Relaxed crystal structures

Er2Ni2In (P4/mbm), relaxed in r2SCAN:
{"group": "P4/mbm", "cell": {"a": 7.329, "c": 3.551}, "sites": [["Er", "4g", 0.1748, 0.6748, 0], ["Ni", "4h", 0.381, 0.881, 0.5], ["In", "2b", 0, 0, 0.5]]}

Er2CdGe2 (P4/mbm), relaxed in r2SCAN:
{"group": "P4/mbm", "cell": {"a": 7.228, "c": 4.128}, "sites": [["Er", "4g", 0.1786, 0.6786, 0], ["Ge", "4h", 0.3784, 0.8784, 0.5], ["Cd", "2b", 0, 0, 0.5]]}

Er2AlGe2 (Immm), relaxed in r2SCAN:
{"group": "Immm", "cell": {"a": 4.055, "b": 5.938, "c": 8.563}, "sites": [["Er", "4j", 0.5, 0, 0.2881], ["Ge", "4h", 0, 0.2162, 0.5], ["Al", "2a", 0, 0, 0]]}

Er2CoGe2 (C2/m), relaxed in r2SCAN:
{"group": "C2/m", "cell": {"a": 10.31, "b": 4.134, "c": 10.088, "beta": 117.31}, "sites": [["Er", "4i", 0.1899, 0, 0.1163], ["Er", "4i", 0.0075, 0, 0.3329], ["Co", "4i", 0.2744, 0, 0.6604], ["Ge", "4i", 0.3431, 0, 0.4398], ["Ge", "4i", 0.4847, 0, 0.1202]]}

Er2NiSb2 (R3m), relaxed in r2SCAN:
{"group": "R3m", "cell": {"a": 4.404, "c": 21.496}, "sites": [["Er", "3a", 0, 0, 0], ["Er", "3a", 0, 0, 0.5085], ["Sb", "3a", 0, 0, 0.2536], ["Sb", "3a", 0, 0, 0.7549], ["Ni", "3a", 0, 0, 0.1255]]}

Er2SnSb2 (P4/nmm), relaxed in r2SCAN:
{"group": "P4/nmm", "origin": 2, "cell": {"a": 4.351, "c": 14.657}, "sites": [["Sn", "2a", 0.75, 0.25, 0], ["Er", "2c", 0.25, 0.25, 0.1829], ["Sb", "2c", 0.25, 0.25, 0.3931], ["Er", "2c", 0.25, 0.25, 0.6009], ["Sb", "2c", 0.25, 0.25, 0.8093]]}

Er2HgSb2 (P4/nmm), relaxed in r2SCAN:
{"group": "P4/nmm", "origin": 2, "cell": {"a": 4.304, "c": 15.094}, "sites": [["Hg", "2a", 0.75, 0.25, 0], ["Er", "2c", 0.25, 0.25, 0.1952], ["Sb", "2c", 0.25, 0.25, 0.3971], ["Er", "2c", 0.25, 0.25, 0.6], ["Sb", "2c", 0.25, 0.25, 0.8038]]}

Er2HgSb2 (P4/nmm), no spin, relaxed in r2SCAN:
{"group": "P4/nmm", "origin": 2, "cell": {"a": 4.307, "c": 15.104}, "sites": [["Hg", "2a", 0.75, 0.25, 0], ["Er", "2c", 0.25, 0.25, 0.1953], ["Sb", "2c", 0.25, 0.25, 0.3971], ["Er", "2c", 0.25, 0.25, 0.5999], ["Sb", "2c", 0.25, 0.25, 0.8037]]}

Er2MgGe2 (P4/mbm), relaxed in r2SCAN:
{"group": "P4/mbm", "cell": {"a": 7.178, "c": 4.193}, "sites": [["Er", "4g", 0.1775, 0.6775, 0], ["Ge", "4h", 0.3762, 0.8762, 0.5], ["Mg", "2b", 0, 0, 0.5]]}

Er2NiSb2 (P-4m2), relaxed in r2SCAN:
{"group": "P-4m2", "cell": {"a": 4.372, "c": 6.276}, "sites": [["Ni", "1a", 0, 0, 0], ["Er", "2g", 0, 0.5, 0.2715], ["Sb", "2g", 0, 0.5, 0.7657]]}

Er2NiSb2 (R3m), relaxed in r2SCAN:
{"group": "R3m", "cell": {"a": 4.41, "c": 42.935}, "sites": [["Er", "3a", 0, 0, 0], ["Er", "3a", 0, 0, 0.2525], ["Er", "3a", 0, 0, 0.5059], ["Er", "3a", 0, 0, 0.7529], ["Sb", "3a", 0, 0, 0.1287], ["Sb", "3a", 0, 0, 0.3772], ["Sb", "3a", 0, 0, 0.6266], ["Sb", "3a", 0, 0, 0.8785], ["Ni", "3a", 0, 0, 0.0642], ["Ni", "3a", 0, 0, 0.8151]]}

Er2AlSi2 (Immm), relaxed in r2SCAN:
{"group": "Immm", "cell": {"a": 4.042, "b": 5.656, "c": 8.59}, "sites": [["Er", "4j", 0.5, 0, 0.2895], ["Si", "4h", 0, 0.2108, 0.5], ["Al", "2a", 0, 0, 0]]}

Er2NiBi2 (R3m), relaxed in r2SCAN:
{"group": "R3m", "cell": {"a": 4.496, "c": 21.803}, "sites": [["Er", "3a", 0, 0, 0], ["Er", "3a", 0, 0, 0.507], ["Bi", "3a", 0, 0, 0.254], ["Bi", "3a", 0, 0, 0.7528], ["Ni", "3a", 0, 0, 0.1254]]}

Er2NiSb2 (R3m), relaxed in r2SCAN:
{"group": "R3m", "cell": {"a": 4.402, "c": 85.623}, "sites": [["Er", "3a", 0, 0, 0], ["Er", "3a", 0, 0, 0.1283], ["Er", "3a", 0, 0, 0.2523], ["Er", "3a", 0, 0, 0.3766], ["Er", "3a", 0, 0, 0.505], ["Er", "3a", 0, 0, 0.6262], ["Er", "3a", 0, 0, 0.7524], ["Er", "3a", 0, 0, 0.8784], ["Sb", "3a", 0, 0, 0.0645], ["Sb", "3a", 0, 0, 0.1912], ["Sb", "3a", 0, 0, 0.3135], ["Sb", "3a", 0, 0, 0.4403], ["Sb", "3a", 0, 0, 0.5652], ["Sb", "3a", 0, 0, 0.6888], ["Sb", "3a", 0, 0, 0.8163], ["Sb", "3a", 0, 0, 0.9394], ["Ni", "3a", 0, 0, 0.0323], ["Ni", "3a", 0, 0, 0.1595], ["Ni", "3a", 0, 0, 0.4084], ["Ni", "3a", 0, 0, 0.7842]]}

Er2NiSb2 (P-4m2), relaxed in r2SCAN:
{"group": "P-4m2", "cell": {"a": 4.391, "c": 24.907}, "sites": [["Er", "1a", 0, 0, 0], ["Sb", "1b", 0.5, 0.5, 0], ["Sb", "2e", 0, 0, 0.1269], ["Er", "2f", 0.5, 0.5, 0.1259], ["Er", "2e", 0, 0, 0.2563], ["Sb", "2f", 0.5, 0.5, 0.2503], ["Sb", "2e", 0, 0, 0.3776], ["Er", "2f", 0.5, 0.5, 0.3771], ["Er", "1d", 0, 0, 0.5], ["Sb", "1c", 0.5, 0.5, 0.5], ["Ni", "2g", 0, 0.5, 0.0632], ["Ni", "2g", 0, 0.5, 0.811]]}

Er2NiSb2 (P4/nmm), relaxed in r2SCAN:
{"group": "P4/nmm", "origin": 2, "cell": {"a": 4.334, "c": 12.686}, "sites": [["Ni", "2a", 0.75, 0.25, 0], ["Er", "2c", 0.25, 0.25, 0.1461], ["Sb", "2c", 0.25, 0.25, 0.3827], ["Er", "2c", 0.25, 0.25, 0.6233], ["Sb", "2c", 0.25, 0.25, 0.8802]]}
